Relaxed structures: P4/mmm TiAl(101) on R-3 CaSnO3(0001)

2 cells of TiAl(101) on 1 of CaSnO3(0001), with [010] along [1-210]; the film is strained by −1.9% and −3.5% in the plane and +1.1% along its normal. The learned potential PET-MAD placed the film on the substrate, for up to three pairs of terminations. DFT then relaxed up to 6 Å on each side of the interface, with the rest of the substrate held and the rest of the film rigid, and the same atoms of each slab alone.

The interface (10 Al, 8 Ca, 24 O, 8 Sn and 10 Ti atoms), relaxed in r2SCAN+rVV10:
60
Lattice="5.5036 0 0 -2.7518 4.7662 0 0 0 44.8" pbc="T T F"
Ca -2.751 4.766 7.275
O 3.435 0.041 7.943
O 1.07 1.768 7.945
O 3.75 2.955 7.945
Sn 0.001 3.176 8.967
Sn 2.752 1.588 9.181
O -0.977 1.83 10.251
O 1.655 3.001 10.253
O -0.673 4.697 10.254
Ca -2.75 4.765 11.202
Ca 0 3.178 12.08
O 3.876 0.171 13.017
O 0.962 1.324 13.017
O 3.418 3.271 13.017
Sn 2.752 1.589 13.99
Sn 0 0 14.371
O 1.79 0.264 15.344
O 4.38 1.418 15.344
O 2.086 3.084 15.344
Ca 0 3.178 16.281
Ca 2.752 1.589 17.165
O 0.666 1.683 18.102
O -1.628 3.348 18.102
O 0.962 4.502 18.102
Sn 0 0 19.075
Sn 0 3.178 19.456
O -0.666 1.495 20.429
O 1.79 3.442 20.429
O -1.124 4.596 20.429
Ca 2.754 1.599 21.361
Ca 2.751 4.761 22.165
O 1.014 1.718 23.258
O 3.61 2.946 23.268
O 3.616 0.075 23.399
Sn -0.083 3.166 24.297
Sn 2.655 1.58 24.557
O -0.779 4.69 25.409
Ca 2.543 4.759 25.603
O 4.295 2.018 25.723
O 1.471 2.776 25.724
Ti -1.22 2.396 27.816
Ti 1.535 2.487 27.942
Al 2.915 0.042 28.264
Al 0.19 0.027 28.398
Al 2.933 1.6 30.412
Al 0.188 1.611 30.452
Ti -1.182 3.965 30.545
Ti 1.554 3.98 30.586
Ti 1.565 0.821 32.837
Ti 4.317 0.821 32.837
Al 0.189 3.204 32.837
Al 2.941 3.204 32.837
Ti -1.188 2.394 35.148
Ti 1.564 2.394 35.148
Al 0.188 0.01 35.168
Al 2.94 0.01 35.168
Ti -1.188 3.97 37.452
Ti 1.564 3.97 37.452
Al 0.189 1.573 37.591
Al 2.941 1.573 37.591

The strained slab of P4/mmm TiAl(101) alone (10 Al and 10 Ti atoms), relaxed in r2SCAN+rVV10:
20
Lattice="5.5036 0 0 -2.7518 4.7662 0 0 0 23.04" pbc="T T F"
Al 0.172 0.082 6.79
Al 2.924 0.082 6.789
Ti -1.203 2.456 6.933
Ti 1.549 2.456 6.933
Al 0.175 1.63 9.19
Al 2.926 1.63 9.19
Ti -1.202 4.024 9.197
Ti 1.55 4.024 9.197
Ti 1.555 0.811 11.52
Ti 4.306 0.811 11.52
Al 0.179 3.194 11.52
Al 2.931 3.194 11.52
Ti -1.198 2.384 13.831
Ti 1.554 2.384 13.831
Al 0.177 0.001 13.851
Al 2.929 0.001 13.851
Ti -1.198 3.961 16.135
Ti 1.554 3.961 16.135
Al 0.179 1.564 16.274
Al 2.93 1.564 16.274
